Relaxed surfaces of Ca4Sb2O (I4/mmm)

Miller indices refer to the conventional cell with roughly a = 4.7 Å, c = 16.3 Å. A slab's termination, or an adsorbate's site, needn't be the most stable one. Unless it was free, the lattice is the bulk crystal's, which may come from another functional.

A (001) slab (8 Ca, 2 O and 4 Sb atoms), relaxed in r2SCAN+rVV10:
14
Lattice="4.6678 0 0 0 4.6678 0 0 0 28.4797" pbc="T T F"
Ca 0 0 7.609
Sb 2.334 2.334 7.867
O 0 0 10.077
Ca 2.334 0 10.146
Ca 0 2.334 10.146
Sb 2.334 2.334 12.431
Ca 0 0 12.884
Ca 2.334 2.334 15.596
Sb 0 0 16.048
Ca 2.334 0 18.334
Ca 0 2.334 18.334
O 2.334 2.334 18.402
Sb 0 0 20.613
Ca 2.334 2.334 20.871
